Relaxed structures: Im-3m Li(100) on P63/mmc Nb2AlC(0001)

11 cells of Li(100) on 16 of Nb2AlC(0001), with [01-3] along [7-5-20]; the film is strained by +1.7% and −1.6% in the plane and −0.1% along its normal. The learned potential PET-MAD placed the film on the substrate, for up to three pairs of terminations. DFT then relaxed up to 6 Å on each side of the interface, with the rest of the substrate held and the rest of the film rigid, and the same atoms of each slab alone.

The interface (Al32C32Li77Nb64), relaxed in r2SCAN+rVV10:
205
Lattice="-3.0966 10.7269 0 -12.3864 0 0 0 0 38.4" pbc="T T F"
Al -12.382 1.786 7.238
Al -9.285 1.786 7.238
Al -6.189 1.786 7.238
Al -3.092 1.786 7.238
Al -10.834 4.467 7.238
Al -7.737 4.467 7.238
Al -4.64 4.467 7.238
Al -1.544 4.467 7.238
Al -12.382 7.149 7.238
Al -9.285 7.149 7.238
Al -6.189 7.149 7.238
Al -3.092 7.149 7.238
Al -13.93 9.831 7.238
Al -10.834 9.831 7.238
Al -7.737 9.831 7.238
Al -4.64 9.831 7.238
Nb -10.839 0.892 9.453
Nb -7.743 0.892 9.453
Nb -4.646 0.892 9.453
Nb -1.55 0.892 9.453
Nb -12.388 3.574 9.453
Nb -9.291 3.574 9.453
Nb -6.194 3.574 9.453
Nb -3.098 3.574 9.453
Nb -13.936 6.255 9.453
Nb -10.839 6.255 9.453
Nb -7.743 6.255 9.453
Nb -4.646 6.255 9.453
Nb -12.388 8.937 9.453
Nb -9.291 8.937 9.453
Nb -6.194 8.937 9.453
Nb -3.098 8.937 9.453
C -9.291 0 10.69
C -6.194 0 10.69
C -3.098 0 10.69
C -0.001 0 10.69
C -10.839 2.682 10.69
C -7.742 2.682 10.69
C -4.646 2.682 10.69
C -1.549 2.682 10.69
C -12.387 5.364 10.69
C -9.291 5.364 10.69
C -6.194 5.364 10.69
C -3.098 5.364 10.69
C -13.936 8.045 10.69
C -10.839 8.045 10.69
C -7.742 8.045 10.69
C -4.646 8.045 10.69
Nb -12.386 1.788 11.943
Nb -9.29 1.788 11.943
Nb -6.193 1.788 11.943
Nb -3.097 1.788 11.943
Nb -10.838 4.47 11.943
Nb -7.742 4.47 11.943
Nb -4.645 4.47 11.943
Nb -1.548 4.47 11.943
Nb -12.386 7.151 11.943
Nb -9.29 7.151 11.943
Nb -6.193 7.151 11.943
Nb -3.097 7.151 11.943
Nb -13.935 9.833 11.943
Nb -10.838 9.833 11.943
Nb -7.742 9.833 11.943
Nb -4.645 9.833 11.943
Al -10.838 0.894 14.173
Al -7.742 0.894 14.173
Al -4.645 0.894 14.173
Al -1.548 0.894 14.173
Al -12.386 3.576 14.173
Al -9.29 3.576 14.173
Al -6.193 3.576 14.173
Al -3.097 3.576 14.173
Al -13.935 6.257 14.173
Al -10.838 6.257 14.173
Al -7.742 6.257 14.173
Al -4.645 6.257 14.173
Al -12.386 8.939 14.173
Al -9.29 8.939 14.173
Al -6.193 8.939 14.173
Al -3.097 8.939 14.173
Nb -12.386 1.784 16.42
Nb -9.289 1.785 16.408
Nb -6.186 1.792 16.407
Nb -3.091 1.79 16.417
Nb -10.839 4.465 16.405
Nb -7.735 4.471 16.404
Nb -4.641 4.47 16.415
Nb -1.547 4.466 16.416
Nb -12.39 7.15 16.409
Nb -3.093 7.15 16.416
Nb -9.286 7.151 16.398
Nb -6.189 7.151 16.409
Nb -13.937 9.832 16.418
Nb -10.838 9.835 16.402
Nb -7.735 9.837 16.408
Nb -4.639 9.835 16.418
C -12.383 0.002 17.69
C -9.29 0 17.669
C -3.102 0.006 17.679
C -10.835 2.677 17.669
C -7.741 2.676 17.66
C -4.652 2.686 17.68
C -1.544 2.683 17.686
C -12.383 5.359 17.669
C -9.292 5.359 17.653
C -6.204 5.361 17.675
C -3.093 5.368 17.681
C -13.931 8.045 17.682
C -10.844 8.041 17.653
C -7.75 8.042 17.663
C -4.645 8.05 17.677
C -9.292 10.724 17.661
Nb -10.828 0.899 18.894
Nb -7.738 0.89 18.875
Nb -4.668 0.894 18.882
Nb -1.556 0.892 18.891
Nb -12.37 3.581 18.887
Nb -9.281 3.574 18.865
Nb -6.218 3.571 18.892
Nb -3.107 3.577 18.882
Nb -13.918 6.261 18.887
Nb -10.831 6.258 18.866
Nb -7.767 6.255 18.883
Nb -4.665 6.256 18.873
Nb -12.375 8.944 18.88
Nb -9.31 8.931 18.862
Nb -6.213 8.935 18.87
Nb -3.095 8.937 18.892
Li -7.667 9.645 21.232
Li -8.597 2.147 21.338
Li -1.671 3.146 21.312
Li -4.573 4.137 21.311
Li -10.056 4.939 21.299
Li -3.107 6.27 21.271
Li -6.136 6.919 21.28
Li -11.685 7.614 21.339
Li -4.697 9.097 21.32
Li -3.138 1.079 21.429
Li -8.975 7.368 21.445
Li -10.374 10.072 21.387
Li -12.942 10.552 21.393
Li -0.243 0.555 21.544
Li -5.866 1.78 21.515
Li -11.197 2.655 21.456
Li -7.38 4.582 21.496
Li -12.798 5.352 21.555
Li -14.306 8.473 21.585
Li -2.724 4.448 23.53
Li -4.536 6.908 23.539
Li -6.466 9.273 23.587
Li -7.59 6.767 23.991
Li -11.493 8.599 24.044
Li -10.425 0.589 24.099
Li -8.118 2.647 24.106
Li -12.487 3.187 24.096
Li -5.513 4.139 24.093
Li -10.232 5.38 24.066
Li -13.946 6.911 24.064
Li -3.683 9.693 24.124
Li -9.087 10.658 24.067
Li -3.037 1.545 24.224
Li -8.269 0.112 26.181
Li -0.669 1.087 26.181
Li -5.454 2.062 26.181
Li -10.24 3.037 26.181
Li -2.639 4.013 26.181
Li -7.425 4.988 26.181
Li -12.21 5.963 26.181
Li -4.61 6.938 26.181
Li -9.395 7.913 26.181
Li -14.181 8.888 26.181
Li -6.58 9.864 26.181
Li -10.664 0.603 27.865
Li -3.064 1.578 27.865
Li -7.849 2.553 27.865
Li -12.635 3.528 27.865
Li -5.034 4.503 27.865
Li -9.82 5.479 27.865
Li -2.219 6.454 27.865
Li -7.005 7.429 27.865
Li -11.79 8.404 27.865
Li -4.19 9.379 27.865
Li -8.975 10.354 27.865
Li -8.272 0.12 29.538
Li -0.672 1.095 29.538
Li -5.457 2.071 29.538
Li -10.243 3.046 29.538
Li -2.642 4.021 29.538
Li -7.428 4.996 29.538
Li -12.214 5.971 29.538
Li -4.613 6.947 29.538
Li -9.398 7.922 29.538
Li -14.184 8.897 29.538
Li -6.583 9.872 29.538
Li -10.669 0.609 31.386
Li -3.068 1.585 31.386
Li -7.854 2.56 31.386
Li -12.64 3.535 31.386
Li -5.039 4.51 31.386
Li -9.825 5.485 31.386
Li -2.224 6.46 31.386
Li -7.01 7.436 31.386
Li -11.795 8.411 31.386
Li -4.194 9.386 31.386
Li -8.98 10.361 31.386

The strained slab of Im-3m Li(100) alone (Li77), relaxed in r2SCAN+rVV10:
77
Lattice="-3.0966 10.7269 0 -12.3864 0 0 0 0 24" pbc="T T F"
Li -10.699 0.564 6.778
Li -3.071 1.541 6.778
Li -7.877 2.507 6.766
Li -12.652 3.493 6.777
Li -5.054 4.459 6.766
Li -9.834 5.442 6.774
Li -2.24 6.414 6.764
Li -7.019 7.387 6.784
Li -11.808 8.37 6.758
Li -4.213 9.337 6.784
Li -8.981 10.315 6.766
Li -8.284 0.069 8.592
Li -0.688 1.05 8.61
Li -5.475 2.025 8.596
Li -10.258 3.001 8.603
Li -2.659 3.981 8.6
Li -7.441 4.939 8.6
Li -12.229 5.935 8.596
Li -4.622 6.889 8.603
Li -9.419 7.881 8.598
Li -14.194 8.842 8.6
Li -6.601 9.829 8.608
Li -10.673 0.556 10.268
Li -3.082 1.539 10.273
Li -7.863 2.502 10.273
Li -12.649 3.489 10.271
Li -5.048 4.456 10.275
Li -9.833 5.437 10.269
Li -2.229 6.408 10.278
Li -7.02 7.382 10.265
Li -11.803 8.363 10.277
Li -4.202 9.33 10.269
Li -8.991 10.313 10.274
Li -8.283 0.068 11.997
Li -0.682 1.043 11.997
Li -5.468 2.018 11.997
Li -10.253 2.994 11.997
Li -2.653 3.969 11.997
Li -7.438 4.944 11.997
Li -12.224 5.919 11.997
Li -4.623 6.894 11.997
Li -9.409 7.869 11.997
Li -14.195 8.845 11.997
Li -6.594 9.82 11.997
Li -10.678 0.559 13.68
Li -3.077 1.534 13.68
Li -7.863 2.509 13.68
Li -12.649 3.484 13.68
Li -5.048 4.46 13.68
Li -9.833 5.435 13.68
Li -2.233 6.41 13.68
Li -7.018 7.385 13.68
Li -11.804 8.36 13.68
Li -4.203 9.335 13.68
Li -8.989 10.311 13.68
Li -8.286 0.076 15.353
Li -0.685 1.052 15.353
Li -5.471 2.027 15.353
Li -10.257 3.002 15.353
Li -2.656 3.977 15.353
Li -7.441 4.952 15.353
Li -12.227 5.928 15.353
Li -4.626 6.903 15.353
Li -9.412 7.878 15.353
Li -14.198 8.853 15.353
Li -6.597 9.828 15.353
Li -10.683 0.565 17.201
Li -3.082 1.541 17.201
Li -7.868 2.516 17.201
Li -12.653 3.491 17.201
Li -5.053 4.466 17.201
Li -9.838 5.441 17.201
Li -2.237 6.416 17.201
Li -7.023 7.392 17.201
Li -11.809 8.367 17.201
Li -4.208 9.342 17.201
Li -8.994 10.317 17.201

The interface (Al32C32Li77Nb64), relaxed in r2SCAN+rVV10:
205
Lattice="-3.0966 10.7269 0 -12.3864 0 0 0 0 38.4" pbc="T T F"
Nb -12.384 1.786 7.256
Nb -9.287 1.786 7.256
Nb -6.191 1.786 7.256
Nb -3.094 1.786 7.256
Nb -10.835 4.468 7.256
Nb -7.739 4.468 7.256
Nb -4.642 4.468 7.256
Nb -1.546 4.468 7.256
Nb -12.384 7.15 7.256
Nb -9.287 7.15 7.256
Nb -6.191 7.15 7.256
Nb -3.094 7.15 7.256
Nb -13.932 9.832 7.256
Nb -10.835 9.832 7.256
Nb -7.739 9.832 7.256
Nb -4.642 9.832 7.256
C -10.835 2.679 8.427
C -7.739 2.679 8.427
C -4.642 2.679 8.427
C -1.546 2.679 8.427
C -12.384 5.361 8.427
C -9.287 5.361 8.427
C -6.19 5.361 8.427
C -3.094 5.361 8.427
C -13.932 8.043 8.427
C -10.835 8.043 8.427
C -7.739 8.043 8.427
C -4.642 8.043 8.427
C -15.48 10.724 8.427
C -12.384 10.724 8.427
C -9.287 10.724 8.427
C -6.19 10.724 8.427
Nb -10.834 0.893 9.678
Nb -7.737 0.893 9.678
Nb -4.641 0.893 9.678
Nb -1.544 0.893 9.678
Nb -12.382 3.575 9.678
Nb -9.285 3.575 9.678
Nb -6.189 3.575 9.678
Nb -3.092 3.575 9.678
Nb -13.93 6.256 9.678
Nb -10.834 6.256 9.678
Nb -7.737 6.256 9.678
Nb -4.641 6.256 9.678
Nb -12.382 8.938 9.678
Nb -9.285 8.938 9.678
Nb -6.189 8.938 9.678
Nb -3.092 8.938 9.678
Al -12.386 1.788 11.914
Al -9.29 1.788 11.914
Al -6.193 1.788 11.914
Al -3.097 1.788 11.914
Al -10.838 4.47 11.914
Al -7.742 4.47 11.914
Al -4.645 4.47 11.914
Al -1.548 4.47 11.914
Al -12.386 7.151 11.914
Al -9.29 7.151 11.914
Al -6.193 7.151 11.914
Al -3.097 7.151 11.914
Al -13.935 9.833 11.914
Al -10.838 9.833 11.914
Al -7.742 9.833 11.914
Al -4.645 9.833 11.914
Nb -10.841 0.894 14.139
Nb -7.742 0.889 14.142
Nb -1.555 0.896 14.15
Nb -12.394 3.578 14.146
Nb -9.292 3.578 14.138
Nb -6.19 3.578 14.149
Nb -10.844 6.259 14.147
Nb -12.389 8.932 14.148
Nb -4.646 0.892 14.155
Nb -3.102 3.58 14.158
Nb -13.943 6.256 14.159
Nb -7.738 6.262 14.153
Nb -4.646 6.258 14.165
Nb -9.289 8.934 14.154
Nb -6.195 8.937 14.162
Nb -3.101 8.935 14.153
C -9.285 0.002 15.388
C -3.1 0.004 15.411
C -10.836 2.682 15.387
C -7.74 2.68 15.384
C -4.65 2.678 15.41
C -1.547 2.682 15.404
C -12.387 5.363 15.401
C -9.291 5.368 15.389
C -6.19 5.361 15.412
C -3.099 5.363 15.429
C -13.933 8.043 15.408
C -10.839 8.038 15.404
C -7.737 8.043 15.419
C -4.644 8.045 15.419
C -15.481 10.725 15.39
C -9.29 10.715 15.4
Nb -12.376 1.781 16.626
Nb -9.284 1.792 16.623
Nb -6.203 1.771 16.629
Nb -3.094 1.795 16.645
Nb -10.831 4.469 16.624
Nb -7.748 4.465 16.619
Nb -1.538 4.464 16.647
Nb -12.386 7.142 16.649
Nb -9.288 7.145 16.645
Nb -13.923 9.839 16.622
Nb -10.842 9.825 16.632
Nb -4.641 9.843 16.635
Nb -4.649 4.457 16.657
Nb -6.185 7.142 16.663
Nb -3.09 7.157 16.658
Nb -7.739 9.831 16.656
Al -7.801 0.83 18.904
Al -10.784 0.908 18.884
Al -4.657 0.956 18.913
Al -1.546 0.95 18.901
Al -12.272 3.515 18.886
Al -6.372 3.484 18.873
Al -9.292 3.601 18.898
Al -3.052 3.595 18.938
Al -13.912 6.225 18.946
Al -10.834 6.242 18.924
Al -7.759 6.205 18.915
Al -4.617 6.229 18.944
Al -12.41 8.909 18.915
Al -9.325 8.941 18.908
Al -6.151 8.942 18.914
Al -3.069 9.13 18.887
Li -6.305 1.69 21.034
Li -5.002 4.142 20.972
Li -6.169 7.094 21.003
Li -7.762 9.828 20.979
Li -13.856 9.925 21.048
Li -12.318 1.673 21.061
Li -9.29 1.825 21.11
Li -3.076 1.833 21.055
Li -13.507 4.16 21.134
Li -10.764 4.447 21.101
Li -7.794 4.452 21.112
Li -3.07 5.398 21.09
Li -12.45 7.092 21.097
Li -9.252 7.152 21.121
Li -3.034 7.69 21.09
Li -10.845 9.797 21.134
Li -4.641 9.959 21.064
Li -6.241 8.935 23.234
Li -4.678 0.863 23.283
Li -4.717 6.248 23.283
Li -3.234 3.581 23.447
Li -6.096 3.502 23.54
Li -10.897 0.622 23.628
Li -1.769 0.844 23.649
Li -10.887 6.344 23.602
Li -12.47 8.856 23.552
Li -13.972 5.98 23.717
Li -7.587 6.241 23.686
Li -7.805 1.065 23.781
Li -12.365 3.208 23.765
Li -9.354 3.774 23.757
Li -3.29 8.767 23.814
Li -9.222 9.025 23.771
Li -0.397 0.059 26.027
Li -5.182 1.035 26.027
Li -9.968 2.01 26.027
Li -2.367 2.985 26.027
Li -7.153 3.96 26.027
Li -11.939 4.935 26.027
Li -4.338 5.91 26.027
Li -9.124 6.886 26.027
Li -13.909 7.861 26.027
Li -6.308 8.836 26.027
Li -11.094 9.811 26.027
Li -2.792 0.55 27.71
Li -7.577 1.526 27.71
Li -12.363 2.501 27.71
Li -4.762 3.476 27.71
Li -9.548 4.451 27.71
Li -1.947 5.426 27.71
Li -6.733 6.401 27.71
Li -11.518 7.377 27.71
Li -3.918 8.352 27.71
Li -8.704 9.327 27.71
Li -13.489 10.302 27.71
Li -0.4 0.068 29.383
Li -5.186 1.043 29.383
Li -9.971 2.018 29.383
Li -2.37 2.994 29.383
Li -7.156 3.969 29.383
Li -11.942 4.944 29.383
Li -4.341 5.919 29.383
Li -9.127 6.894 29.383
Li -13.912 7.869 29.383
Li -6.312 8.845 29.383
Li -11.097 9.82 29.383
Li -2.797 0.557 31.231
Li -7.582 1.532 31.231
Li -12.368 2.507 31.231
Li -4.767 3.482 31.231
Li -9.553 4.458 31.231
Li -1.952 5.433 31.231
Li -6.738 6.408 31.231
Li -11.523 7.383 31.231
Li -3.923 8.358 31.231
Li -8.708 9.334 31.231
Li -13.494 10.309 31.231
